Relaxed structures from a DFT study of MeCHO adsorbed on Si(100)-(2×1), with one OH and one H on each dimer, and every OH on the same side of the row

They can include metastable forms and reference structures, such as a clean host or a free molecule. Learned potentials proposed many of the starting structures, and made any amorphous part.

A slab (C2H28O5Si56), relaxed in r2SCAN+rVV10 with the first 32 atoms held:
91
Lattice="10.8715 0 0 0 10.8715 0 0 0 32" pbc="T T F"
H 0.806 0.806 5.006
H 6.239 0.804 5
H 1.912 1.912 5.006
H 7.35 1.914 5
H 3.524 3.524 5.006
H 8.957 3.522 5
H 4.63 4.63 5.006
H 10.068 4.632 5
H 0.804 6.239 5
H 6.242 6.242 5.006
H 7.348 7.348 5.006
H 1.914 7.35 5
H 3.522 8.957 5
H 8.959 8.959 5.006
H 4.632 10.068 5
H 10.066 10.066 5.006
Si 0 0 5.928
Si 5.436 0 5.928
Si 2.718 2.718 5.928
Si 8.154 2.718 5.928
Si 0 5.436 5.928
Si 5.436 5.436 5.928
Si 2.718 8.154 5.928
Si 8.154 8.154 5.928
Si 4.077 1.359 7.287
Si 9.513 1.359 7.287
Si 1.359 4.077 7.287
Si 6.795 4.077 7.287
Si 4.077 6.795 7.287
Si 9.513 6.795 7.287
Si 1.359 9.513 7.287
Si 6.795 9.513 7.287
Si 8.13 0.021 8.645
Si 5.453 2.688 8.642
Si 10.851 2.743 8.643
Si 8.179 5.424 8.644
Si 2.694 5.457 8.643
Si 0.013 8.128 8.644
Si 5.415 8.179 8.645
Si 2.749 10.854 8.642
Si 1.372 1.368 9.917
Si 4.068 4.065 9.917
Si 6.805 6.811 9.928
Si 9.496 9.5 9.928
Si 6.787 1.349 10.081
Si 9.518 4.087 10.076
Si 1.352 6.792 10.077
Si 4.086 9.521 10.083
Si 5.463 5.405 11.203
Si 0.034 10.84 11.202
Si 2.713 2.723 11.269
Si 8.136 8.169 11.294
Si 8.155 2.717 11.45
Si 0.001 5.438 11.493
Si 2.721 8.153 11.454
Si 5.446 10.862 11.51
Si 9.598 1.266 12.631
Si 4.159 6.699 12.639
Si 4.011 1.43 12.741
Si 6.739 4.137 12.717
Si 9.443 6.866 12.746
Si 1.299 9.569 12.722
Si 1.419 4.016 12.775
Si 6.844 9.442 12.833
Si 2.208 0.501 13.933
Si 0.463 2.178 13.918
Si 4.935 3.237 13.932
Si 3.241 4.968 13.942
Si 7.651 5.926 13.945
Si 8.699 10.41 13.949
Si 5.88 7.577 13.97
Si 10.376 8.662 13.95
H 2.543 0.14 15.346
H 5.308 2.896 15.34
H 8.008 5.538 15.344
O 10.684 2.441 15.441
H 10.757 8.31 15.351
O 8.389 0.144 15.475
O 2.858 5.48 15.474
O 5.207 7.754 15.47
H 8.993 0.858 15.724
H 3.439 6.181 15.799
H 0.327 2.981 16.047
H 5.971 0.752 16.192
H 5.792 8.1 16.189
H 4.876 10.206 16.225
C 5.542 10.834 16.814
O 6.807 8.853 17.296
C 6.652 10.053 17.417
H 4.982 0.464 17.609
H 7.367 10.625 18.037

A slab (C2H28O5Si56), relaxed in r2SCAN+rVV10 with the first 32 atoms held:
91
Lattice="10.8715 0 0 0 10.8715 0 0 0 32" pbc="T T F"
H 0.806 0.806 5.006
H 6.239 0.804 5
H 1.912 1.912 5.006
H 7.35 1.914 5
H 3.524 3.524 5.006
H 8.957 3.522 5
H 4.63 4.63 5.006
H 10.068 4.632 5
H 0.804 6.239 5
H 6.242 6.242 5.006
H 7.348 7.348 5.006
H 1.914 7.35 5
H 3.522 8.957 5
H 8.959 8.959 5.006
H 4.632 10.068 5
H 10.066 10.066 5.006
Si 0 0 5.928
Si 5.436 0 5.928
Si 2.718 2.718 5.928
Si 8.154 2.718 5.928
Si 0 5.436 5.928
Si 5.436 5.436 5.928
Si 2.718 8.154 5.928
Si 8.154 8.154 5.928
Si 4.077 1.359 7.287
Si 9.513 1.359 7.287
Si 1.359 4.077 7.287
Si 6.795 4.077 7.287
Si 4.077 6.795 7.287
Si 9.513 6.795 7.287
Si 1.359 9.513 7.287
Si 6.795 9.513 7.287
Si 8.133 0.025 8.646
Si 5.467 2.698 8.642
Si 10.847 2.74 8.645
Si 8.17 5.409 8.643
Si 2.697 5.46 8.643
Si 0.023 8.142 8.645
Si 5.412 8.175 8.645
Si 2.735 10.845 8.642
Si 1.348 1.347 9.92
Si 4.091 4.085 9.915
Si 6.787 6.786 9.923
Si 9.52 9.527 9.93
Si 6.803 1.365 10.084
Si 9.502 4.069 10.081
Si 1.362 6.804 10.075
Si 4.072 9.51 10.079
Si 2.751 2.688 11.199
Si 8.174 8.131 11.218
Si 10.863 0.016 11.28
Si 5.436 5.433 11.268
Si 8.161 2.711 11.508
Si 10.868 5.438 11.451
Si 2.717 8.154 11.49
Si 5.442 10.867 11.462
Si 1.442 3.987 12.629
Si 4.017 1.417 12.719
Si 9.451 6.854 12.725
Si 6.879 9.426 12.67
Si 1.285 9.581 12.742
Si 9.575 1.295 12.806
Si 6.726 4.139 12.751
Si 4.137 6.729 12.764
Si 2.223 0.504 13.939
Si 0.55 2.253 13.942
Si 4.921 3.216 13.941
Si 3.181 4.894 13.912
Si 7.649 5.946 13.938
Si 5.952 7.673 13.942
Si 10.363 8.645 13.95
Si 8.626 10.329 13.972
H 2.598 0.157 15.344
H 8.019 5.611 15.349
H 10.731 8.262 15.348
H 5.238 2.854 15.355
O 2.531 5.167 15.436
O 0.268 2.839 15.486
O 5.523 8.142 15.482
O 8.099 10.63 15.513
H 7.973 0.718 15.694
H 0.862 3.567 15.713
O 8.038 2.436 15.8
H 6.079 8.838 15.852
H 3.056 5.706 16.035
C 8.715 2.884 16.705
H 8.941 3.965 16.722
H 9.037 1.022 17.716
C 9.237 2.084 17.846
H 10.309 2.261 17.94
H 8.769 2.446 18.767

A slab (C2H28O5Si56), relaxed in r2SCAN+rVV10 with the first 32 atoms held:
91
Lattice="10.8715 0 0 0 10.8715 0 0 0 32" pbc="T T F"
H 0.806 0.806 5.006
H 6.239 0.804 5
H 1.912 1.912 5.006
H 7.35 1.914 5
H 3.524 3.524 5.006
H 8.957 3.522 5
H 4.63 4.63 5.006
H 10.068 4.632 5
H 0.804 6.239 5
H 6.242 6.242 5.006
H 7.348 7.348 5.006
H 1.914 7.35 5
H 3.522 8.957 5
H 8.959 8.959 5.006
H 4.632 10.068 5
H 10.066 10.066 5.006
Si 0 0 5.928
Si 5.436 0 5.928
Si 2.718 2.718 5.928
Si 8.154 2.718 5.928
Si 0 5.436 5.928
Si 5.436 5.436 5.928
Si 2.718 8.154 5.928
Si 8.154 8.154 5.928
Si 4.077 1.359 7.287
Si 9.513 1.359 7.287
Si 1.359 4.077 7.287
Si 6.795 4.077 7.287
Si 4.077 6.795 7.287
Si 9.513 6.795 7.287
Si 1.359 9.513 7.287
Si 6.795 9.513 7.287
Si 8.13 0.024 8.643
Si 5.451 2.703 8.646
Si 10.85 2.741 8.643
Si 8.176 5.415 8.643
Si 2.696 5.458 8.647
Si 0.028 8.126 8.641
Si 5.413 8.176 8.643
Si 2.741 10.85 8.643
Si 1.363 1.363 9.92
Si 4.072 4.082 9.938
Si 6.79 6.791 9.921
Si 9.516 9.508 9.909
Si 6.789 1.363 10.075
Si 9.517 4.08 10.077
Si 1.364 6.793 10.087
Si 4.075 9.51 10.079
Si 8.169 8.14 11.227
Si 0.013 10.856 11.224
Si 2.718 2.711 11.258
Si 5.441 5.438 11.258
Si 5.432 0.001 11.47
Si 8.155 2.72 11.465
Si 0.012 5.425 11.484
Si 2.732 8.144 11.487
Si 9.589 1.283 12.687
Si 4.009 1.422 12.738
Si 6.734 4.141 12.731
Si 9.448 6.852 12.723
Si 6.87 9.435 12.691
Si 1.301 9.582 12.721
Si 1.433 4 12.755
Si 4.154 6.721 12.759
Si 4.947 3.211 13.946
Si 7.65 5.943 13.939
Si 10.359 8.668 13.905
Si 8.646 10.376 13.91
Si 2.207 0.502 13.95
Si 0.478 2.197 13.959
Si 3.237 4.92 13.987
Si 5.95 7.674 13.958
H 2.57 0.121 15.35
H 5.324 2.836 15.342
H 8.026 5.573 15.341
H 10.709 8.321 15.318
O 10.838 2.507 15.508
O 2.867 5.316 15.545
O 5.533 8.157 15.492
O 8.142 10.764 15.455
H 10.755 3.439 15.755
H 1.932 5.211 15.801
H 6.04 8.902 15.831
H 8.66 0.578 15.89
O 0.211 5.244 16.233
C 10.747 6.16 16.961
H 9.67 6.332 17.142
H 1.839 6.96 17.273
H 0.481 8.084 17.633
C 0.829 7.05 17.668
H 0.824 6.757 18.725

A slab (C2H28O5Si56), relaxed in r2SCAN+rVV10 with the first 32 atoms held:
91
Lattice="10.8715 0 0 0 10.8715 0 0 0 32" pbc="T T F"
H 0.806 0.806 5.006
H 6.239 0.804 5
H 1.912 1.912 5.006
H 7.35 1.914 5
H 3.524 3.524 5.006
H 8.957 3.522 5
H 4.63 4.63 5.006
H 10.068 4.632 5
H 0.804 6.239 5
H 6.242 6.242 5.006
H 7.348 7.348 5.006
H 1.914 7.35 5
H 3.522 8.957 5
H 8.959 8.959 5.006
H 4.632 10.068 5
H 10.066 10.066 5.006
Si 0 0 5.928
Si 5.436 0 5.928
Si 2.718 2.718 5.928
Si 8.154 2.718 5.928
Si 0 5.436 5.928
Si 5.436 5.436 5.928
Si 2.718 8.154 5.928
Si 8.154 8.154 5.928
Si 4.077 1.359 7.287
Si 9.513 1.359 7.287
Si 1.359 4.077 7.287
Si 6.795 4.077 7.287
Si 4.077 6.795 7.287
Si 9.513 6.795 7.287
Si 1.359 9.513 7.287
Si 6.795 9.513 7.287
Si 8.129 0.022 8.645
Si 5.452 2.691 8.643
Si 10.85 2.742 8.643
Si 8.176 5.424 8.644
Si 2.694 5.457 8.645
Si 0.017 8.127 8.642
Si 5.415 8.179 8.645
Si 2.748 10.852 8.642
Si 1.372 1.368 9.915
Si 4.069 4.068 9.923
Si 6.801 6.809 9.93
Si 9.502 9.501 9.919
Si 6.784 1.351 10.081
Si 9.515 4.085 10.075
Si 1.354 6.793 10.079
Si 4.085 9.519 10.084
Si 5.456 5.413 11.218
Si 0.032 10.842 11.2
Si 2.718 2.714 11.268
Si 8.145 8.169 11.279
Si 8.15 2.72 11.452
Si 10.87 5.436 11.489
Si 2.724 8.15 11.461
Si 5.443 10.864 11.508
Si 9.594 1.268 12.632
Si 6.732 4.137 12.724
Si 4.161 6.709 12.67
Si 9.438 6.862 12.741
Si 1.299 9.572 12.718
Si 4.008 1.422 12.752
Si 1.418 4.01 12.762
Si 6.858 9.448 12.805
Si 2.202 0.499 13.941
Si 0.463 2.177 13.913
Si 4.929 3.231 13.936
Si 3.231 4.957 13.94
Si 10.377 8.657 13.938
Si 8.703 10.404 13.944
Si 7.645 5.927 13.95
Si 5.909 7.61 13.97
H 5.297 2.903 15.348
H 8.014 5.544 15.348
H 10.753 8.308 15.343
H 2.517 0.137 15.356
O 10.687 2.452 15.437
O 8.42 0.112 15.489
O 2.8 5.424 15.48
O 5.386 7.918 15.511
H 9.016 0.838 15.721
H 5.252 8.879 15.678
O 5.319 10.604 15.739
H 3.357 6.118 15.852
H 0.339 2.997 16.032
C 5.975 0.199 16.65
H 6.212 1.277 16.644
H 6.258 9.232 17.717
C 6.45 10.298 17.829
H 7.516 10.48 17.97
H 5.938 10.679 18.719
